Relaxed crystal structures

Sr3Sc4O9 (R3), relaxed in r2SCANh:
{"group": "R3", "cell": {"a": 5.66, "c": 23.567}, "sites": [["Sr", "3a", 0, 0, 0], ["Sr", "3a", 0, 0, 0.1687], ["Sr", "3a", 0, 0, 0.5772], ["Sc", "3a", 0, 0, 0.303], ["Sc", "3a", 0, 0, 0.4276], ["Sc", "3a", 0, 0, 0.7417], ["Sc", "3a", 0, 0, 0.867], ["O", "9b", 0.0129, 0.5733, 0.0295], ["O", "9b", 0.107, 0.3348, 0.9182], ["O", "9b", 0.1159, 0.7742, 0.4763]]}

Ba3Sc2MoO9 (P-3m1), relaxed in r2SCAN:
{"group": "P-3m1", "cell": {"a": 5.819, "c": 7.14}, "sites": [["Ba", "1a", 0, 0, 0], ["Ba", "2d", "1/3", "2/3", 0.326], ["Sc", "2d", "1/3", "2/3", 0.8433], ["Mo", "1b", 0, 0, 0.5], ["O", "3e", 0.5, 0, 0], ["O", "6i", 0.157, 0.843, 0.6545]]}
